Relaxed surfaces of Ba2PtCu (P63/mmc)

Miller indices refer to the conventional cell with roughly a = 4.4 Å, c = 16.2 Å. A slab's termination, or an adsorbate's site, needn't be the most stable one. Unless it was free, the lattice is the bulk crystal's, which may come from another functional.

A (0001) slab (4 Ba, 2 Cu and 2 Pt atoms), relaxed in r2SCAN+rVV10:
8
Lattice="4.4626 0 0 -2.2313 3.8647 0 0 0 28.1268" pbc="T T F"
Ba 2.231 1.288 7.955
Cu 0 0 9.902
Pt 0 2.576 9.915
Ba 2.231 1.288 11.96
Ba 0 2.576 16.167
Cu 0 0 18.225
Pt 2.231 1.288 18.211
Ba 0 2.576 20.172

A (0001) slab (4 Ba, 2 Cu and 2 Pt atoms), relaxed in RPBE:
8
Lattice="4.4531 0 0 -2.2266 3.8565 0 0 0 28.0102" pbc="T T F"
Ba 2.227 1.286 7.649
Cu 0 0 9.687
Pt 0 2.571 9.697
Ba 2.227 1.286 11.818
Ba 0 2.571 16.192
Cu 0 0 18.323
Pt 2.227 1.286 18.314
Ba 0 2.571 20.361

A (0001) slab with N added as an adsorbate (12 Ba, 6 Cu, 1 N and 6 Pt atoms), relaxed in RPBE with the first 15 atoms held:
25
Lattice="0 7.713 0 -6.6797 3.8565 0 0 0 28.0102" pbc="T T F"
Ba -2.227 1.286 6.399
Ba -4.453 5.142 6.399
Ba 0 5.142 6.399
Cu 0 0 8.437
Pt -4.453 2.571 8.447
Pt 0 2.571 8.447
Cu -2.227 3.857 8.437
Pt -2.227 6.428 8.447
Cu -4.453 7.713 8.437
Ba -2.227 1.286 10.568
Ba -4.453 5.142 10.568
Ba 0 5.142 10.568
Ba -4.453 2.571 14.942
Ba 0 2.571 14.942
Ba -2.227 6.428 14.942
Pt -2.269 1.31 16.864
Pt -4.409 5.167 16.864
Pt -6.679 8.948 16.864
Cu -2.226 3.856 17.08
Cu -4.452 7.713 17.08
Cu 0 0 17.271
Ba 0.001 2.433 19.237
Ba -4.57 2.639 19.236
Ba -2.107 6.496 19.237
N -6.678 3.856 19.336

A (0001) slab with N added as an adsorbate (12 Ba, 6 Cu, 1 N and 6 Pt atoms), relaxed in RPBE with the first 15 atoms held:
25
Lattice="0 7.713 0 -6.6797 3.8565 0 0 0 28.0102" pbc="T T F"
Ba -2.227 1.286 6.399
Ba -4.453 5.142 6.399
Ba 0 5.142 6.399
Cu 0 0 8.437
Pt -4.453 2.571 8.447
Pt 0 2.571 8.447
Cu -2.227 3.857 8.437
Pt -2.227 6.428 8.447
Cu -4.453 7.713 8.437
Ba -2.227 1.286 10.568
Ba -4.453 5.142 10.568
Ba 0 5.142 10.568
Ba -4.453 2.571 14.942
Ba 0 2.571 14.942
Ba -2.227 6.428 14.942
Pt -2.227 1.286 16.816
Cu -6.657 3.843 17.009
Cu -2.227 3.883 17.009
Pt -4.453 5.142 17.011
Pt 0 5.142 17.011
Cu -4.476 7.7 17.009
Ba -4.263 2.461 19.292
Ba -0.19 2.461 19.292
Ba -2.227 6.647 19.292
N -2.227 1.285 19.865
